Relaxed structures: La2FeGe4

Films of La2FeGe4 were cut with (010) or (110) faces. Each has the bulk's composition, and bare surfaces. Indices refer to the conventional cell of the ordered crystal (Amm2). The in-plane lattice was held at the bulk's, and all atoms relaxed.

The (010) surface of La2FeGe4 (Amm2), 8.7 Å film, spin-polarized, relaxed in PBEsol:
28
Lattice="16.2131 0 0 0 4.2376 0 0 0 19.4878" pbc="T T F"
Ge 2.624 0 6.277
Ge 10.679 2.119 6.266
Ge 13.204 0 6.404
Ge 14.675 2.119 6.399
La 4.93 2.119 6.698
La 8.318 0 6.754
Fe 10.896 0 6.915
La 16.144 0 8.144
Ge 2.268 2.119 8.284
Fe 3.416 0 8.442
Ge 5.772 0 8.8
La 12.577 2.119 8.753
Ge 7.414 2.119 8.947
Ge 10.207 0 9.079
Ge 2.1 0 10.409
Ge 15.52 2.119 10.54
Ge 13.879 0 10.687
La 4.47 2.119 10.735
Fe 11.522 0 11.046
Ge 10.375 2.119 11.204
La 8.037 0 11.344
Fe 2.789 0 12.572
La 0.211 0 12.734
La 13.037 2.119 12.79
Ge 5.098 0 13.084
Ge 6.568 2.119 13.089
Ge 10.73 0 13.211
Ge 2.573 2.119 13.222

The (110) surface of La2FeGe4 (Amm2), 7.6 Å film, spin-polarized, relaxed in PBEsol (doubtful):
35
Lattice="16.2131 0 0 0 6.0558 0 0 0 19.0532" pbc="T T F"
La 8.123 1.497 6.474
La 12.787 4.587 6.527
Fe 11.306 1.587 6.58
Ge 7.45 4.474 6.585
Ge 13.627 1.615 6.651
Ge 2.211 1.305 6.955
Ge 2.126 4.867 6.97
Ge 10.247 3.277 7.73
Ge 10.318 5.945 7.737
Ge 5.746 3.041 7.904
Fe 3.387 3.105 7.918
Ge 15.04 0.015 8.041
La 4.846 0.024 8.085
La 16.102 3.025 8.116
Ge 2.423 1.608 9.527
Ge 7.312 1.608 9.527
La 12.376 1.608 9.527
Ge 2.441 4.636 9.527
La 8.08 4.636 9.527
Fe 11.059 4.636 9.527
Ge 13.433 4.636 9.527
La 16.102 0.19 10.937
La 4.846 3.191 10.968
Ge 15.04 3.201 11.012
Fe 3.387 0.11 11.135
Ge 5.746 0.174 11.149
Ge 10.318 3.326 11.316
Ge 10.247 5.994 11.323
Ge 2.211 1.91 12.098
Ge 2.126 4.404 12.083
Ge 13.627 1.6 12.402
Fe 11.306 1.628 12.473
La 12.787 4.684 12.526
Ge 7.45 4.797 12.468
La 8.123 1.718 12.579

The (110) surface of La2FeGe4 (Amm2), 7.6 Å film, spin-polarized, relaxed in r2SCAN (doubtful):
35
Lattice="16.7839 0 0 0 6.1196 0 0 0 19.0532" pbc="T T F"
La 8.433 1.447 6.516
Fe 11.81 1.65 6.498
Ge 7.703 4.419 6.537
La 13.236 4.638 6.476
Ge 14.201 1.62 6.638
Ge 2.253 1.28 6.95
Ge 2.17 4.938 7.002
Ge 10.522 3.446 7.523
Ge 10.713 5.96 7.633
Fe 3.565 3.111 7.893
Ge 6.005 3.058 7.919
La 5.013 0 8.035
Ge 15.456 0 8.078
La 16.651 3.042 8.078
Ge 2.512 1.625 9.527
Ge 7.432 1.625 9.527
La 12.692 1.625 9.527
Ge 2.608 4.684 9.527
La 8.414 4.684 9.527
Fe 11.465 4.684 9.527
Ge 13.863 4.684 9.527
La 16.651 0.208 10.975
La 5.013 3.249 11.018
Ge 15.456 3.249 10.975
Ge 6.005 0.192 11.134
Fe 3.565 0.138 11.161
Ge 10.713 3.409 11.42
Ge 10.522 5.923 11.53
Ge 2.253 1.97 12.103
Ge 2.17 4.431 12.051
Ge 14.201 1.629 12.415
La 8.433 1.802 12.537
Ge 7.703 4.95 12.516
Fe 11.81 1.6 12.555
La 13.236 4.731 12.577
